Relaxed structures from a DFT study of an adlayer of MoCp on Si-terminated Mo3Si(110)

They can include metastable forms and reference structures, such as a clean host or a free molecule. Learned potentials proposed many of the starting structures, and made any amorphous part.

A slab (C40H40Mo80Si36), relaxed in rev-vdW-DF2 with the first 48 atoms held:
196
Lattice="14.6733 0 0 -4.8911 13.8341 0 0 0 27.5" pbc="T T F"
Si 7.337 0 6
Si 3.261 1.153 6
Si -0.815 2.306 6
Si 9.782 3.459 6
Si 5.706 4.611 6
Si 1.63 5.764 6
Si -2.446 6.917 6
Si 8.152 8.07 6
Si 4.076 9.223 6
Si 0 10.376 6
Si -4.076 11.528 6
Si 6.522 12.681 6
Mo 0.815 0.288 6.865
Mo 9.782 0.865 6.865
Mo 7.337 2.594 6.865
Mo 1.63 3.17 6.865
Mo -0.815 4.9 6.865
Mo 8.152 5.476 6.865
Mo 5.706 7.205 6.865
Mo 0 7.782 6.865
Mo -2.446 9.511 6.865
Mo 6.521 10.087 6.865
Mo 4.076 11.817 6.865
Mo -1.63 12.393 6.865
Mo 5.299 0.576 7.729
Mo 12.635 0.576 7.729
Mo 4.484 2.882 7.729
Mo 11.82 2.882 7.729
Mo 3.668 5.188 7.729
Mo 11.005 5.188 7.729
Mo 2.853 7.493 7.729
Mo 10.19 7.493 7.729
Mo 2.038 9.799 7.729
Mo 9.375 9.799 7.729
Mo 1.223 12.105 7.729
Mo 8.559 12.105 7.729
Mo 8.152 0.288 8.594
Mo 2.446 0.865 8.594
Mo 0 2.594 8.594
Mo 8.967 3.17 8.594
Mo 6.522 4.9 8.594
Mo 0.815 5.476 8.594
Mo -1.63 7.205 8.594
Mo 7.337 7.782 8.594
Mo 4.891 9.511 8.594
Mo -0.815 10.087 8.594
Mo -3.261 11.817 8.594
Mo 5.706 12.393 8.594
Si -0.004 0.021 9.418
Si 6.532 2.296 9.442
Si 2.406 3.436 9.445
Si -1.621 4.604 9.44
Si 8.964 5.763 9.444
Si 4.871 6.93 9.429
Si 0.828 8.075 9.45
Si -3.248 9.201 9.418
Si 3.252 11.51 9.436
Si -0.835 12.675 9.421
Si 10.604 1.163 9.451
Si 7.303 10.367 9.46
Mo 4.842 4.29 10.239
Mo 9.732 11.227 10.246
Mo 10.646 3.772 10.334
Mo 11.329 6.585 10.328
Mo 9.03 8.394 10.33
Mo 7.398 12.982 10.321
Mo 1.559 13.514 10.275
Mo 4.135 1.465 10.375
Mo 12.969 2.007 10.392
Mo 2.51 6.041 10.362
Mo 3.179 8.904 10.399
Mo 0.866 10.696 10.358
Mo -0.394 6.33 11.131
Mo 6.921 6.346 11.118
Mo -1.221 8.622 11.15
Mo -2.038 10.903 11.106
Mo -2.88 13.248 11.125
Mo 4.459 13.25 11.129
Mo 1.182 1.692 11.162
Mo 8.556 1.728 11.165
Mo 0.405 4.046 11.209
Mo 7.746 4.035 11.16
Mo 6.078 8.63 11.15
Mo 5.227 10.946 11.162
Mo 10.656 8.957 12.01
Mo -0.181 12.962 12.037
Mo 8.995 13.572 12.031
Mo 5.811 2.027 12.059
Mo 3.244 3.667 12.069
Mo 12.319 4.368 12.14
Mo 4.169 6.645 12.115
Mo 8.156 10.66 12.051
Mo 2.459 11.274 12.142
Mo 11.293 1.404 12.155
Mo 9.644 6.061 12.177
Mo 1.51 8.263 12.158
Si 5.664 4.599 12.619
Si 12.205 6.882 12.748
Si -4.09 11.581 12.652
Si 6.549 12.587 12.715
Si 2.373 13.79 12.682
Si 3.186 1.114 12.824
Si 9.817 3.539 12.79
Si 8.111 8.153 12.764
Si 0.014 10.486 12.837
Si -0.837 2.393 12.869
Si 1.732 5.614 12.874
Si 4.05 9.135 12.881
Mo 6.32 10.107 13.721
Mo 1.669 2.885 13.903
Mo -1.875 11.828 13.951
H 9.9 0.386 14.342
Mo 11.672 2.793 14.362
Mo 4.038 4.966 14.412
Mo 10.968 5.386 14.358
Mo 2.672 7.333 14.386
H -0.262 8.142 14.36
Mo 0.841 12.848 14.376
H 7.116 4.321 14.643
H 10.146 10.225 14.73
H -2.148 8.95 14.798
H 6.343 6.854 15.033
C 10.466 0.946 15.082
H 14.335 0.886 15.097
C 0.53 7.98 15.087
H 10.21 8.267 15.068
C -3.592 10.626 15.117
H 7.575 13.783 15.084
C 6.246 4.635 15.222
C -2.349 9.937 15.202
H 1.519 9.966 15.23
H 2.272 0.296 15.354
H 7.115 1.491 15.383
C 0.437 1.576 15.41
H 3.764 13.1 15.364
C 11.809 0.707 15.5
C 5.892 5.987 15.508
H 8.288 6.451 15.479
C 1.805 1.25 15.565
H 0.254 5.815 15.554
C 10.336 7.334 15.602
C 1.451 8.942 15.586
H 4.001 10.646 15.596
C 6.087 11.442 15.647
C 0.81 6.735 15.723
C 5.065 10.462 15.679
C 7.35 10.774 15.725
H 5.931 12.511 15.651
C 6.837 0.519 15.777
C 9.976 2.054 15.834
H 8.978 2.476 15.768
C 0.262 2.952 15.797
H -0.67 3.514 15.775
C 9.319 6.37 15.794
H 5.145 8.252 15.83
C 5.684 9.186 15.797
C 7.095 9.375 15.829
H 8.324 11.256 15.754
C -3.452 11.883 15.769
C 2.759 13.179 15.756
H 5.408 2.711 15.946
H -4.233 12.631 15.876
C 2.479 2.402 16.045
C 5.373 3.792 15.963
H 7.846 8.6 15.954
C -1.456 10.746 15.967
C 1.523 3.45 16.196
C 11.546 6.833 16.162
H -2.168 7.339 16.202
H 3.524 2.439 16.3
H -0.465 10.439 16.274
C -2.139 11.954 16.302
C 5.603 0.179 16.41
C 2.039 12.136 16.39
C 12.137 1.648 16.505
C 9.888 5.267 16.486
C 4.848 5.972 16.47
C 2.289 8.304 16.544
H 4.766 0.842 16.608
H 1.723 4.447 16.559
C 1.886 6.941 16.631
H 2.411 11.145 16.618
C 11.009 2.475 16.714
C 4.511 4.623 16.743
C 11.267 5.556 16.719
H 9.329 4.401 16.821
C 0.786 12.649 16.805
H -1.764 12.779 16.897
H 13.076 1.711 17.045
H 4.427 6.839 16.964
H 3.083 8.775 17.121
H 11.992 4.946 17.248
H 2.306 6.204 17.307
H 0.064 12.116 17.408
H 10.934 3.237 17.477
H 3.781 4.285 17.473

A slab (C40H40Mo80Si36), relaxed in rev-vdW-DF2 with the first 48 atoms held:
196
Lattice="14.6733 0 0 -4.8911 13.8341 0 0 0 27.5" pbc="T T F"
Si 7.337 0 6
Si 3.261 1.153 6
Si -0.815 2.306 6
Si 9.782 3.459 6
Si 5.706 4.611 6
Si 1.63 5.764 6
Si -2.446 6.917 6
Si 8.152 8.07 6
Si 4.076 9.223 6
Si 0 10.376 6
Si -4.076 11.528 6
Si 6.522 12.681 6
Mo 0.815 0.288 6.865
Mo 9.782 0.865 6.865
Mo 7.337 2.594 6.865
Mo 1.63 3.17 6.865
Mo -0.815 4.9 6.865
Mo 8.152 5.476 6.865
Mo 5.706 7.205 6.865
Mo 0 7.782 6.865
Mo -2.446 9.511 6.865
Mo 6.521 10.087 6.865
Mo 4.076 11.817 6.865
Mo -1.63 12.393 6.865
Mo 5.299 0.576 7.729
Mo 12.635 0.576 7.729
Mo 4.484 2.882 7.729
Mo 11.82 2.882 7.729
Mo 3.668 5.188 7.729
Mo 11.005 5.188 7.729
Mo 2.853 7.493 7.729
Mo 10.19 7.493 7.729
Mo 2.038 9.799 7.729
Mo 9.375 9.799 7.729
Mo 1.223 12.105 7.729
Mo 8.559 12.105 7.729
Mo 8.152 0.288 8.594
Mo 2.446 0.865 8.594
Mo 0 2.594 8.594
Mo 8.967 3.17 8.594
Mo 6.522 4.9 8.594
Mo 0.815 5.476 8.594
Mo -1.63 7.205 8.594
Mo 7.337 7.782 8.594
Mo 4.891 9.511 8.594
Mo -0.815 10.087 8.594
Mo -3.261 11.817 8.594
Mo 5.706 12.393 8.594
Si -0.004 0.021 9.418
Si 6.532 2.297 9.441
Si 2.406 3.436 9.445
Si -1.621 4.604 9.44
Si 8.964 5.764 9.444
Si 4.871 6.93 9.429
Si 0.829 8.075 9.45
Si -3.247 9.202 9.418
Si 3.252 11.51 9.436
Si -0.835 12.676 9.421
Si 10.604 1.163 9.451
Si 7.304 10.367 9.46
Mo 4.843 4.291 10.239
Mo 9.732 11.228 10.247
Mo 10.646 3.772 10.334
Mo 11.33 6.586 10.328
Mo 9.03 8.395 10.33
Mo 7.399 12.982 10.321
Mo 1.559 13.514 10.274
Mo 4.135 1.466 10.374
Mo 12.969 2.008 10.392
Mo 2.51 6.042 10.362
Mo 3.179 8.905 10.399
Mo 0.866 10.697 10.357
Mo -0.393 6.331 11.132
Mo 6.923 6.347 11.118
Mo -1.221 8.623 11.15
Mo -2.038 10.903 11.106
Mo -2.88 13.249 11.125
Mo 4.459 13.251 11.129
Mo 1.182 1.692 11.162
Mo 8.556 1.728 11.165
Mo 0.406 4.046 11.209
Mo 7.746 4.035 11.16
Mo 6.078 8.63 11.15
Mo 5.227 10.947 11.162
Mo 10.656 8.958 12.01
Mo -0.18 12.964 12.037
Mo 8.995 13.572 12.031
Mo 5.811 2.028 12.058
Mo 3.244 3.669 12.068
Mo 12.32 4.37 12.14
Mo 4.17 6.646 12.114
Mo 8.158 10.661 12.052
Mo 2.46 11.275 12.142
Mo 11.293 1.404 12.155
Mo 9.645 6.062 12.176
Mo 1.51 8.264 12.157
Si 5.665 4.601 12.619
Si 12.207 6.884 12.748
Si -4.089 11.581 12.653
Si 6.55 12.588 12.714
Si 2.374 13.791 12.681
Si 3.184 1.117 12.824
Si 9.817 3.54 12.789
Si 8.111 8.154 12.764
Si 0.014 10.486 12.837
Si -0.838 2.394 12.868
Si 1.732 5.616 12.874
Si 4.05 9.137 12.881
Mo 6.32 10.109 13.721
Mo 1.67 2.889 13.903
Mo -1.873 11.828 13.952
H 9.914 0.381 14.337
Mo 11.672 2.796 14.361
Mo 4.038 4.965 14.412
Mo 10.97 5.389 14.357
Mo 2.674 7.336 14.385
H -0.256 8.162 14.367
Mo 0.843 12.845 14.375
H 7.113 4.316 14.645
H 10.149 10.23 14.736
H -2.147 8.952 14.806
H 6.345 6.851 15.03
C 10.473 0.945 15.079
H 14.335 0.891 15.096
C 0.537 7.995 15.091
H 10.218 8.271 15.064
C -3.59 10.63 15.121
H 7.584 13.788 15.093
C 6.246 4.633 15.225
C -2.346 9.94 15.207
H 1.537 9.975 15.233
H 2.271 0.302 15.36
H 7.1 1.5 15.37
C 0.435 1.582 15.41
H 3.764 13.121 15.368
C 11.815 0.712 15.504
C 5.894 5.986 15.507
H 8.289 6.461 15.463
C 1.803 1.257 15.569
H 0.25 5.831 15.557
C 10.338 7.338 15.598
C 1.464 8.951 15.589
H 4.002 10.642 15.595
C 6.085 11.446 15.645
H 5.925 12.514 15.649
C 0.811 6.748 15.726
C 5.067 10.463 15.678
C 7.351 10.783 15.723
C 6.827 0.528 15.769
C 9.974 2.053 15.826
H 8.975 2.469 15.755
C 0.259 2.959 15.793
H -0.673 3.522 15.767
C 9.318 6.377 15.784
H 5.155 8.253 15.83
C 5.691 9.188 15.797
C 7.101 9.383 15.829
H 8.322 11.268 15.752
C -3.447 11.889 15.77
C 2.758 13.194 15.757
H -4.228 12.637 15.877
C 2.476 2.41 16.048
H 5.403 2.712 15.954
C 5.37 3.793 15.967
H 7.854 8.611 15.954
C -1.452 10.751 15.969
C 1.518 3.458 16.195
C 11.543 6.833 16.165
H -2.168 7.337 16.21
H 3.519 2.447 16.308
H -0.46 10.444 16.275
C -2.134 11.959 16.301
C 5.595 0.182 16.402
C 2.045 12.15 16.397
C 12.133 1.656 16.509
C 9.88 5.271 16.479
C 4.848 5.976 16.468
C 2.3 8.308 16.545
H 4.752 0.84 16.593
H 1.717 4.456 16.555
C 1.89 6.949 16.632
H 2.424 11.163 16.632
C 11.001 2.479 16.71
C 4.508 4.627 16.744
C 11.258 5.556 16.719
H 9.316 4.406 16.809
C 0.787 12.656 16.805
H -1.758 12.785 16.895
H 4.43 6.844 16.961
H 13.07 1.725 17.052
H 3.098 8.775 17.119
H 11.978 4.944 17.252
H 2.307 6.209 17.306
H 0.068 12.12 17.409
H 10.917 3.241 17.473
H 3.777 4.292 17.474

A slab (C40H40Mo80Si36), relaxed in rev-vdW-DF2 with the first 48 atoms held:
196
Lattice="14.6733 0 0 -4.8911 13.8341 0 0 0 27.5" pbc="T T F"
Si 7.337 0 6
Si 3.261 1.153 6
Si -0.815 2.306 6
Si 9.782 3.459 6
Si 5.706 4.611 6
Si 1.63 5.764 6
Si -2.446 6.917 6
Si 8.152 8.07 6
Si 4.076 9.223 6
Si 0 10.376 6
Si -4.076 11.528 6
Si 6.522 12.681 6
Mo 0.815 0.288 6.865
Mo 9.782 0.865 6.865
Mo 7.337 2.594 6.865
Mo 1.63 3.17 6.865
Mo -0.815 4.9 6.865
Mo 8.152 5.476 6.865
Mo 5.706 7.205 6.865
Mo 0 7.782 6.865
Mo -2.446 9.511 6.865
Mo 6.521 10.087 6.865
Mo 4.076 11.817 6.865
Mo -1.63 12.393 6.865
Mo 5.299 0.576 7.729
Mo 12.635 0.576 7.729
Mo 4.484 2.882 7.729
Mo 11.82 2.882 7.729
Mo 3.668 5.188 7.729
Mo 11.005 5.188 7.729
Mo 2.853 7.493 7.729
Mo 10.19 7.493 7.729
Mo 2.038 9.799 7.729
Mo 9.375 9.799 7.729
Mo 1.223 12.105 7.729
Mo 8.559 12.105 7.729
Mo 8.152 0.288 8.594
Mo 2.446 0.865 8.594
Mo 0 2.594 8.594
Mo 8.967 3.17 8.594
Mo 6.522 4.9 8.594
Mo 0.815 5.476 8.594
Mo -1.63 7.205 8.594
Mo 7.337 7.782 8.594
Mo 4.891 9.511 8.594
Mo -0.815 10.087 8.594
Mo -3.261 11.817 8.594
Mo 5.706 12.393 8.594
Si -0.004 0.023 9.418
Si 6.53 2.298 9.443
Si 2.406 3.438 9.446
Si -1.621 4.605 9.44
Si 8.963 5.764 9.445
Si 4.871 6.931 9.43
Si 0.828 8.076 9.449
Si -3.248 9.203 9.418
Si 3.252 11.512 9.436
Si -0.836 12.677 9.419
Si 10.605 1.164 9.451
Si 7.303 10.369 9.46
Mo 4.842 4.294 10.241
Mo 9.73 11.23 10.247
Mo 10.645 3.775 10.334
Mo 11.328 6.588 10.327
Mo 9.028 8.397 10.33
Mo 7.398 12.985 10.321
Mo 1.559 13.517 10.272
Mo 4.133 1.469 10.377
Mo 12.968 2.011 10.394
Mo 2.509 6.045 10.362
Mo 3.178 8.909 10.398
Mo 0.864 10.699 10.357
Mo -0.395 6.335 11.131
Mo 6.92 6.349 11.119
Mo -1.223 8.627 11.149
Mo -2.04 10.907 11.105
Mo -2.881 13.253 11.125
Mo 4.46 13.255 11.129
Mo 1.181 1.697 11.164
Mo 8.556 1.732 11.164
Mo 7.744 4.037 11.162
Mo 0.404 4.051 11.21
Mo 6.077 8.634 11.151
Mo 5.227 10.951 11.161
Mo 10.654 8.961 12.01
Mo -0.181 12.969 12.028
Mo 8.995 13.576 12.032
Mo 5.81 2.027 12.062
Mo 3.244 3.674 12.07
Mo 12.318 4.375 12.14
Mo 4.167 6.651 12.116
Mo 8.155 10.665 12.053
Mo 2.456 11.28 12.138
Mo 11.293 1.409 12.157
Mo 9.643 6.066 12.174
Mo 1.506 8.271 12.156
Si 5.662 4.601 12.624
Si 12.206 6.889 12.747
Si -4.09 11.583 12.651
Si 6.55 12.595 12.716
Si 2.375 13.794 12.679
Si 3.184 1.12 12.831
Si 9.816 3.546 12.79
Si 8.108 8.159 12.765
Si 0.007 10.5 12.837
Si -0.839 2.398 12.87
Si 1.73 5.624 12.876
Si 4.049 9.142 12.878
Mo 6.312 10.124 13.721
Mo 1.664 2.907 13.899
Mo -1.878 11.855 13.95
H 9.924 0.392 14.347
Mo 11.672 2.812 14.363
Mo 4.035 4.997 14.416
Mo 10.964 5.403 14.357
Mo 2.661 7.358 14.384
H -0.269 8.186 14.357
Mo 0.823 12.894 14.376
H 7.116 4.386 14.648
H 10.145 10.252 14.738
H -2.147 8.985 14.827
H 6.318 6.913 15.021
H 14.335 0.926 15.125
C 10.48 0.962 15.088
C 0.523 8.024 15.084
H 10.215 8.292 15.054
C -3.596 10.66 15.122
H 7.596 13.815 15.105
C 6.244 4.694 15.226
C -2.35 9.976 15.219
H 1.522 10.007 15.219
H 2.273 0.339 15.377
C 0.437 1.618 15.427
H 7.089 1.551 15.356
H 3.743 13.166 15.366
C 11.822 0.737 15.514
C 5.877 6.045 15.503
H 8.284 6.487 15.46
C 1.806 1.295 15.581
H 0.234 5.864 15.564
C 10.335 7.36 15.591
C 1.448 8.984 15.578
H 3.984 10.712 15.57
C 6.082 11.475 15.638
H 5.942 12.546 15.637
C 0.795 6.781 15.729
C 5.044 10.512 15.664
C 7.333 10.789 15.732
C 6.812 0.583 15.761
C 9.976 2.07 15.83
H 8.975 2.483 15.757
C 0.263 3 15.797
H -0.67 3.561 15.771
C 9.313 6.402 15.781
H 5.089 8.303 15.824
C 5.643 9.227 15.795
C 7.056 9.395 15.84
H 8.314 11.255 15.77
C -3.461 11.925 15.761
C 2.736 13.245 15.753
H -4.245 12.672 15.857
C 2.482 2.453 16.042
H 5.429 2.768 15.972
C 5.381 3.848 15.976
H 7.794 8.61 15.976
C -1.463 10.795 15.979
C 1.526 3.502 16.184
C 11.54 6.855 16.158
H -2.171 7.357 16.201
H 3.529 2.496 16.289
H -0.471 10.495 16.293
C -2.151 12.004 16.298
C 5.577 0.246 16.394
C 2.016 12.205 16.393
C 12.136 1.687 16.515
H 1.729 4.505 16.53
C 9.874 5.297 16.479
C 4.835 6.026 16.468
C 2.282 8.348 16.54
H 4.738 0.908 16.583
C 1.871 6.988 16.636
H 2.389 11.216 16.629
C 11 2.505 16.712
C 11.253 5.581 16.718
H 9.31 4.433 16.812
C 4.512 4.676 16.751
C 0.762 12.721 16.802
H -1.781 12.834 16.889
H 4.409 6.891 16.96
H 13.072 1.763 17.058
H 3.077 8.819 17.114
H 11.972 4.97 17.252
H 2.287 6.253 17.317
H 0.04 12.192 17.409
H 10.913 3.27 17.471
H 3.785 4.336 17.483

A slab (C45H45Mo81Si36), relaxed in rev-vdW-DF2 with the first 48 atoms held:
207
Lattice="14.6733 0 0 -4.8911 13.8341 0 0 0 27.5" pbc="T T F"
Si 7.337 0 6
Si 3.261 1.153 6
Si -0.815 2.306 6
Si 9.782 3.459 6
Si 5.706 4.611 6
Si 1.63 5.764 6
Si -2.446 6.917 6
Si 8.152 8.07 6
Si 4.076 9.223 6
Si 0 10.376 6
Si -4.076 11.528 6
Si 6.522 12.681 6
Mo 0.815 0.288 6.865
Mo 9.782 0.865 6.865
Mo 7.337 2.594 6.865
Mo 1.63 3.17 6.865
Mo -0.815 4.9 6.865
Mo 8.152 5.476 6.865
Mo 5.706 7.205 6.865
Mo 0 7.782 6.865
Mo -2.446 9.511 6.865
Mo 6.521 10.087 6.865
Mo 4.076 11.817 6.865
Mo -1.63 12.393 6.865
Mo 5.299 0.576 7.729
Mo 12.635 0.576 7.729
Mo 4.484 2.882 7.729
Mo 11.82 2.882 7.729
Mo 3.668 5.188 7.729
Mo 11.005 5.188 7.729
Mo 2.853 7.493 7.729
Mo 10.19 7.493 7.729
Mo 2.038 9.799 7.729
Mo 9.375 9.799 7.729
Mo 1.223 12.105 7.729
Mo 8.559 12.105 7.729
Mo 8.152 0.288 8.594
Mo 2.446 0.865 8.594
Mo 0 2.594 8.594
Mo 8.967 3.17 8.594
Mo 6.522 4.9 8.594
Mo 0.815 5.476 8.594
Mo -1.63 7.205 8.594
Mo 7.337 7.782 8.594
Mo 4.891 9.511 8.594
Mo -0.815 10.087 8.594
Mo -3.261 11.817 8.594
Mo 5.706 12.393 8.594
Si 10.585 1.143 9.442
Si 6.562 2.313 9.445
Si 2.451 3.485 9.425
Si 13.037 4.616 9.429
Si 4.897 6.907 9.438
Si 0.789 8.036 9.438
Si -3.251 9.224 9.426
Si 7.34 10.377 9.435
Si 3.284 11.56 9.447
Si -0.801 12.679 9.429
Si 9.755 13.825 9.418
Si 8.98 5.766 9.457
Mo 4.153 1.458 10.233
Mo 3.222 8.948 10.249
Mo 12.956 1.982 10.325
Mo 10.665 3.772 10.349
Mo 9.03 8.4 10.327
Mo 0.845 10.647 10.293
Mo 9.701 11.226 10.324
Mo 4.832 4.294 10.356
Mo 2.523 6.085 10.374
Mo 11.339 6.618 10.4
Mo 7.362 12.991 10.409
Mo 1.574 13.513 10.391
Mo 1.232 1.735 11.077
Mo 0.389 4.017 11.13
Mo -0.432 6.288 11.138
Mo 6.954 6.335 11.137
Mo -1.254 8.624 11.147
Mo -2.029 10.95 11.133
Mo -2.828 13.272 11.1
Mo 8.596 1.706 11.168
Mo 7.747 4.053 11.196
Mo 6.142 8.639 11.164
Mo 5.36 10.947 11.155
Mo 4.503 13.265 11.205
Mo 1.623 8.308 12.012
Mo 2.464 11.249 12.041
Mo 5.776 2 12.082
Mo 3.123 3.72 12.116
Mo 12.274 4.349 12.065
Mo 10.701 8.991 12.092
Mo -0.079 12.818 12.14
Mo 9.153 13.62 12.061
Mo 11.367 1.396 12.151
Mo 9.706 6.06 12.208
Mo 4.222 6.677 12.15
Mo 8.064 10.743 12.169
Si 3.334 1.16 12.584
Si 13.838 2.302 12.728
Si 4.036 9.276 12.661
Si -4.058 11.553 12.717
Si 9.777 3.436 12.762
Si 5.677 4.46 12.815
Si 1.739 5.797 12.814
Si 8.197 8.16 12.755
Si 0.013 10.175 12.787
Si 12.186 7 12.871
Si 2.415 13.806 12.904
Si 6.501 12.739 12.993
Mo -0.086 7.435 13.683
Mo 7.548 2.396 13.888
Mo 4.167 11.584 13.878
H 1.245 3.12 14.141
H -1.668 12.93 14.15
Mo 10.13 7.669 14.317
Mo 1.114 11.814 14.29
Mo 8.742 12.069 14.318
Mo 12.927 0.634 14.384
Mo 4.186 2.608 14.4
Mo 4.065 5.314 14.502
H 5.656 7.905 14.525
H 6.989 5.631 14.611
H 9.862 0.733 14.712
H 1.848 0.598 14.817
H 8.663 5.169 14.804
H 6.381 9.819 14.82
C 1.974 2.823 14.892
C -0.902 12.643 14.871
H 5.297 0.627 15.125
H 3.804 8.941 15.108
C 9.119 1.367 15.189
C 6.124 5.848 15.219
C 5.408 7.083 15.185
H 8.447 9.772 15.183
C 2.304 1.485 15.253
C 5.55 10.359 15.263
H -1.531 10.547 15.311
H -3.697 10.692 15.297
H 10.135 3.35 15.361
H 0.596 5.015 15.418
H 11.24 5.064 15.35
C 9.186 5.917 15.384
H 2.31 7.141 15.409
C 4.203 9.899 15.403
C 0.133 13.454 15.445
C 9.252 2.748 15.505
C 0.352 6.064 15.527
C -0.861 11.374 15.52
C 7.83 0.959 15.642
C 1.242 7.184 15.564
H 2.571 13.783 15.574
C 2.733 3.697 15.74
C 10.57 5.838 15.714
H -1.829 5.932 15.69
C -0.957 6.561 15.683
C 0.475 8.353 15.749
H 0.879 9.356 15.75
C -0.901 7.985 15.822
C 5.598 11.674 15.802
H -0.176 2.896 15.87
H 2.486 4.774 15.87
H 6.472 12.305 15.858
H 11.848 3.115 16.03
C 8.654 7.086 16.029
H 7.628 7.431 16.034
H -1.752 8.642 15.97
C 8.837 10.435 15.971
C 3.435 10.923 16.018
C 10.202 10.898 16.031
C 13.815 2.082 16.083
C 8.052 3.192 16.115
C 7.165 2.079 16.207
C 12.4 2.198 16.186
C 4.424 7.026 16.212
C 5.584 5.05 16.271
C 4.312 12.03 16.26
C 14.172 0.747 16.42
C 3.174 1.537 16.382
H 2.436 10.793 16.412
H 0.498 0.337 16.512
C 11.875 0.933 16.54
H 7.9 4.182 16.526
H 3.755 7.808 16.544
C 0.133 11.438 16.537
C 0.739 12.715 16.507
H 5.9 4.062 16.553
C 10.883 6.935 16.561
C 12.974 0.028 16.685
H 10.833 0.704 16.735
H 6.197 2.058 16.701
C 3.462 2.879 16.682
C 9.718 7.703 16.736
H 4.058 12.955 16.763
H 3.558 0.677 16.921
C 4.538 5.781 16.869
H 11.83 7.15 17.036
H 8.042 12.852 17.086
H 0.374 10.644 17.24
H 1.527 13.053 17.174
H 9.65 8.609 17.33
C 8.283 10.568 17.274
C 10.439 11.325 17.362
H 4.07 3.221 17.513
H 7.263 10.313 17.557
H 3.898 5.451 17.685
H -3.291 11.725 17.735
C 9.272 11.107 18.12
H 9.136 11.364 19.17
